Relaxed surfaces of NbTiRu2 (Pm-3m)

Miller indices refer to the conventional cell with roughly a = 6.2 Å. A slab's termination, or an adsorbate's site, needn't be the most stable one. Unless it was free, the lattice is the bulk crystal's, which may come from another functional.

A (110) slab (12 Nb, 24 Ru and 12 Ti atoms), relaxed in r2SCAN with the first 16 atoms held:
48
Lattice="6.2228 0 0 0 8.8003 0 0 0 25.8275" pbc="T T F"
Ti 0 0 11.79
Ti 3.111 0 11.79
Ru 1.589 2.153 11.79
Ru 4.634 2.153 11.79
Nb 0 4.4 11.79
Nb 3.111 4.4 11.79
Ru 1.589 6.647 11.79
Ru 4.634 6.647 11.79
Ru 1.589 0 13.943
Ru 4.634 0 13.943
Nb 0 2.2 13.99
Ti 3.111 2.2 13.99
Ru 1.589 4.4 14.037
Ru 4.634 4.4 14.037
Nb 0 6.6 13.99
Ti 3.111 6.6 13.99
Nb 0 0 7.265
Nb 3.111 0 7.297
Ti 0 4.4 7.285
Ti 3.111 4.4 7.321
Ru 1.568 2.193 7.562
Ru 4.655 2.193 7.562
Ru 1.568 6.608 7.562
Ru 4.655 6.608 7.562
Nb 0 2.199 9.545
Ti 3.111 2.194 9.532
Nb 0 6.601 9.545
Ti 3.111 6.606 9.532
Ru 1.569 0 9.596
Ru 4.654 0 9.596
Ru 1.573 4.4 9.57
Ru 4.65 4.4 9.57
Ru 1.565 2.218 16.194
Ru 4.658 2.218 16.194
Ti 0 4.4 16.24
Ti 3.111 4.4 16.228
Ru 1.565 6.583 16.194
Ru 4.658 6.583 16.194
Nb 0 0 16.258
Nb 3.111 0 16.25
Ru 1.552 0 18.239
Ru 4.671 0 18.239
Ru 1.554 4.4 18.196
Ru 4.669 4.4 18.196
Nb 0 2.251 18.495
Ti 3.111 2.255 18.481
Nb 0 6.549 18.495
Ti 3.111 6.545 18.481

A (211) slab (20 Nb, 40 Ru and 20 Ti atoms), relaxed in r2SCAN with the first 32 atoms held:
80
Lattice="8.8003 0 0 0 10.7781 0 0 0 26.2936" pbc="T T F"
Ti 0 1.796 11.228
Nb 4.4 1.796 11.228
Ru 0 4.433 11.228
Ru 4.4 4.51 11.173
Nb 0 7.185 11.228
Ti 4.4 7.185 11.228
Ru 0 9.938 11.228
Ru 4.4 9.861 11.282
Ti 2.2 0 12.498
Ti 6.6 0 12.498
Ru 2.153 2.675 12.471
Ru 6.647 2.675 12.471
Nb 2.2 5.389 12.498
Nb 6.6 5.389 12.498
Ru 2.247 8.103 12.525
Ru 6.553 8.103 12.525
Ru 0 0.917 13.714
Ru 4.4 0.84 13.768
Ti 0 3.593 13.768
Nb 4.4 3.593 13.768
Ru 0 6.268 13.823
Ru 4.4 6.345 13.768
Nb 0 8.982 13.768
Ti 4.4 8.982 13.768
Nb 2.2 1.796 15.038
Nb 6.6 1.796 15.038
Ti 2.2 7.185 15.038
Ti 6.6 7.185 15.038
Ru 2.247 9.861 15.011
Ru 6.553 9.861 15.011
Ru 2.153 4.51 15.066
Ru 6.647 4.51 15.066
Nb 2.148 1.813 7.482
Nb 6.652 1.813 7.482
Ti 2.259 7.072 7.522
Ti 6.542 7.072 7.522
Ru 2.231 4.501 7.682
Ru 6.569 4.501 7.682
Ru 2.17 9.947 7.663
Ru 6.63 9.947 7.663
Nb 0 5.313 8.527
Nb 4.4 10.722 8.529
Ti 4.4 5.322 8.583
Ti 0 10.735 8.588
Ru 4.4 2.535 8.712
Ru 0 7.92 8.709
Ru 0 2.536 8.756
Ru 4.4 7.93 8.751
Ti 2.202 3.614 9.913
Ti 6.598 3.614 9.913
Nb 2.198 8.98 9.925
Nb 6.602 8.98 9.925
Ru 2.179 0.912 9.982
Ru 6.622 0.912 9.982
Ru 2.223 6.29 9.976
Ru 6.577 6.29 9.976
Ru 0 2.723 16.288
Ru 4.4 2.655 16.317
Ti 0 5.372 16.348
Nb 4.4 5.37 16.342
Ru 0 8.035 16.281
Ru 4.4 8.088 16.262
Nb 0 10.775 16.344
Ti 4.4 10.761 16.343
Ru 2.203 6.441 17.525
Ru 6.597 6.441 17.525
Ru 2.189 1.066 17.552
Ru 6.612 1.066 17.552
Ti 2.194 3.662 17.721
Ti 6.606 3.662 17.721
Nb 2.198 9.039 17.694
Nb 6.602 9.039 17.694
Ru 0 4.427 18.572
Ru 4.4 4.455 18.609
Ru 0 9.891 18.623
Ru 4.4 9.854 18.578
Ti 4.4 1.885 18.723
Ti 0 7.231 18.71
Nb 0 1.857 18.815
Nb 4.4 7.188 18.793

A (111) slab (12 Nb, 24 Ru and 12 Ti atoms), relaxed in r2SCAN with the first 16 atoms held:
48
Lattice="8.8003 0 0 4.4002 7.6213 0 0 0 24.7177" pbc="T T F"
Ti 2.2 1.27 10.983
Ti 6.6 1.27 10.983
Ti 4.4 5.081 10.983
Nb 8.8 5.081 10.983
Ru 4.4 2.54 11.823
Ru 8.8 2.486 11.9
Ru 6.553 6.378 11.9
Ru 11.048 6.378 11.9
Ti 0 0 12.779
Nb 4.4 0 12.779
Nb 2.2 3.811 12.779
Nb 6.6 3.811 12.779
Ru 2.153 1.243 13.658
Ru 6.647 1.243 13.658
Ru 4.4 5.135 13.658
Ru 8.8 5.081 13.735
Nb 0 0 7.583
Ti 4.4 0.061 7.603
Ti 2.253 3.78 7.603
Ti 6.547 3.78 7.603
Ru 2.225 1.285 8.441
Ru 6.575 1.285 8.441
Ru 4.4 5.052 8.441
Ru 8.8 5.081 8.407
Ti 4.4 2.54 9.108
Nb 8.8 2.542 9.087
Nb 6.602 6.35 9.087
Nb 10.999 6.35 9.087
Ru 0 0 10.133
Ru 4.4 0.036 10.106
Ru 2.231 3.793 10.106
Ru 6.569 3.793 10.106
Nb 4.4 2.54 14.626
Ti 8.8 2.527 14.629
Ti 6.589 6.358 14.629
Ti 11.012 6.358 14.629
Ru 0 0 15.447
Ru 6.61 3.816 15.422
Ru 10.99 3.816 15.422
Ru 8.8 7.61 15.422
Ti 8.8 5.081 16.295
Nb 2.174 1.255 16.418
Nb 6.626 1.255 16.418
Nb 4.4 5.111 16.418
Ru 4.4 2.54 17.012
Ru 8.8 2.541 16.954
Ru 6.601 6.351 16.954
Ru 11 6.351 16.954

A (321) slab (28 Nb, 56 Ru and 28 Ti atoms), relaxed in r2SCAN with the first 40 atoms held:
112
Lattice="10.7781 0 0 3.5927 13.4427 0 0 0 26.4573" pbc="T T F"
Ti 3.593 0.48 11.548
Ru 6.268 0.532 11.53
Nb 8.982 0.48 11.548
Nb 5.389 7.201 11.548
Ru 8.103 7.212 11.494
Ti 10.778 7.201 11.548
Ru 0.917 0.429 11.566
Ru 2.675 7.191 11.601
Ru 6.268 4.76 12.344
Ti 3.593 4.801 12.379
Nb 8.982 4.801 12.379
Ru 11.696 4.842 12.415
Ti 5.389 11.522 12.379
Ru 8.026 11.522 12.379
Nb 10.778 11.522 12.379
Ru 13.53 11.522 12.379
Nb 1.796 2.4 13.211
Ru 4.51 2.411 13.157
Ti 7.185 2.4 13.211
Ti 3.593 9.122 13.211
Nb 8.982 9.122 13.211
Ru 11.696 9.07 13.229
Ru 6.268 9.173 13.193
Ru 9.861 2.39 13.264
Ti 0 0 14.042
Nb 5.389 0 14.042
Ti 1.796 6.721 14.042
Ru 4.433 6.721 14.042
Nb 7.185 6.721 14.042
Ru 9.938 6.721 14.042
Ru 6.268 13.402 14.007
Ru 8.103 0.041 14.078
Ru 4.51 11.053 14.821
Nb 5.389 4.321 14.874
Ru 8.103 4.269 14.892
Ti 10.778 4.321 14.874
Ru 2.675 4.372 14.856
Ti 7.185 11.042 14.874
Ru 9.861 11.032 14.927
Nb 12.574 11.042 14.874
Nb 7.178 12.421 7.437
Ti 12.492 12.38 7.524
Ru 9.987 12.345 7.646
Ru 4.603 12.357 7.679
Nb 5.363 9.984 8.175
Ti 10.736 9.991 8.16
Nb 8.939 3.339 8.277
Ru 0.918 3.306 8.436
Ti 3.547 3.332 8.374
Ru 7.982 10.125 8.418
Ru 13.42 10.107 8.409
Ru 6.379 3.294 8.49
Nb 1.741 0.958 8.934
Ti 7.124 0.967 8.907
Nb 3.542 7.624 8.962
Ti 8.942 7.64 8.981
Ru 4.333 0.913 9.111
Ru 9.725 0.938 9.094
Ru 6.229 7.716 9.218
Ru 11.603 7.707 9.231
Ti 7.121 5.328 9.71
Nb 1.727 5.323 9.751
Ru 4.379 5.273 9.937
Ru 9.746 5.29 9.912
Ti 3.595 11.969 9.869
Ru 6.243 11.964 9.94
Nb 8.977 11.994 9.87
Ru 11.678 11.991 9.904
Ru 2.751 2.887 10.741
Ti 5.416 2.894 10.667
Ru 8.065 2.885 10.735
Nb 10.792 2.894 10.672
Ru 4.471 9.595 10.736
Ti 7.161 9.587 10.689
Ru 9.839 9.57 10.712
Nb 12.546 9.578 10.706
Ru 0.907 1.938 15.688
Ru 6.333 1.934 15.699
Ti 9.005 1.933 15.717
Nb 3.619 1.954 15.733
Ru 2.668 8.616 15.681
Nb 5.377 8.634 15.746
Ru 8.07 8.657 15.694
Ti 10.75 8.623 15.756
Ru 6.412 6.238 16.509
Ru 11.798 6.243 16.486
Ru 8.113 12.973 16.499
Ru 13.494 12.999 16.495
Nb 5.398 12.978 16.559
Ti 10.786 12.989 16.55
Ti 3.64 6.194 16.667
Nb 9.062 6.195 16.715
Ru 4.556 3.831 17.216
Ru 9.947 3.791 17.181
Ru 6.44 10.606 17.3
Ru 11.829 10.589 17.336
Ti 7.265 3.874 17.444
Nb 1.798 3.904 17.454
Nb 3.642 10.552 17.537
Ti 9.048 10.572 17.468
Ru 9.846 8.254 17.947
Ru 2.776 1.413 18.028
Ru 8.156 1.402 17.983
Ru 4.404 8.193 17.958
Nb 12.558 8.133 18.114
Ti 7.289 8.25 18.089
Ti 10.774 1.555 18.232
Nb 5.46 1.517 18.27
Ru 9.81 12.6 18.739
Ru 4.349 12.622 18.776
Ti 7.298 12.514 18.916
Nb 12.569 12.608 18.971

A (221) slab (20 Nb, 40 Ru and 20 Ti atoms), relaxed in r2SCAN with the first 32 atoms held:
80
Lattice="8.8003 0 0 4.4002 13.2005 0 0 0 24.666" pbc="T T F"
Ti 2.2 2.2 10.501
Ti 6.6 2.2 10.501
Ti 4.4 8.8 10.501
Nb 8.8 8.8 10.501
Ru 4.4 3.651 10.964
Ru 6.553 10.236 11.009
Ru 11.048 10.236 11.009
Ru 8.8 3.62 11.053
Nb 2.2 5.134 11.539
Nb 6.6 5.134 11.539
Ti 4.4 11.734 11.539
Nb 8.8 11.734 11.539
Ru 4.4 6.647 12.024
Ru 2.153 0.031 12.068
Ru 6.647 0.031 12.068
Ru 8.8 6.616 12.113
Nb 4.4 1.467 12.576
Ti 8.8 1.467 12.576
Ti 6.6 8.067 12.576
Ti 11 8.067 12.576
Ru 4.4 9.518 13.039
Ru 2.153 2.902 13.083
Ru 6.647 2.902 13.083
Ru 8.8 9.487 13.128
Nb 4.4 4.4 13.613
Ti 8.8 4.4 13.613
Nb 6.6 11 13.613
Nb 11 11 13.613
Ru 2.153 5.898 14.142
Ru 6.647 5.898 14.142
Ru 4.4 12.514 14.098
Ru 8.8 12.483 14.187
Nb 8.8 0.143 7.56
Ti 4.4 0.23 7.577
Nb 6.562 6.768 7.567
Nb 11.039 6.768 7.567
Ru 2.206 1.506 8.133
Ru 6.594 1.506 8.133
Ru 4.4 8.079 8.124
Ru 8.8 8.092 8.09
Nb 8.8 3.036 8.396
Ti 4.4 3.052 8.367
Ti 6.562 9.644 8.381
Ti 11.038 9.644 8.381
Ru 2.222 4.437 9.032
Ru 6.579 4.437 9.032
Ru 8.8 11.037 9.037
Ru 4.4 11.046 9.052
Ti 4.4 5.862 9.367
Nb 8.8 5.869 9.361
Nb 6.604 12.467 9.379
Nb 10.997 12.467 9.379
Ru 4.4 0.797 9.989
Ru 8.8 0.774 10.019
Ru 6.569 7.376 9.997
Ru 11.031 7.376 9.997
Ti 2.193 0.745 14.686
Ti 6.607 0.745 14.686
Nb 4.4 7.337 14.687
Ti 8.8 7.349 14.689
Ru 4.4 2.201 15.124
Ru 8.8 2.197 15.109
Ru 6.625 8.805 15.113
Ru 10.976 8.805 15.113
Nb 2.177 3.656 15.812
Nb 6.623 3.656 15.812
Nb 4.4 10.24 15.823
Ti 8.8 10.23 15.79
Ru 4.4 5.092 16.026
Ru 8.8 5.116 15.992
Ru 6.587 11.703 16.016
Ru 11.014 11.703 16.016
Ti 8.8 13.105 16.627
Ti 6.648 6.56 16.655
Ti 10.952 6.56 16.655
Nb 4.4 13.172 16.694
Ru 2.196 1.306 16.926
Ru 6.604 1.306 16.926
Ru 4.4 7.929 16.969
Ru 8.8 7.893 16.953
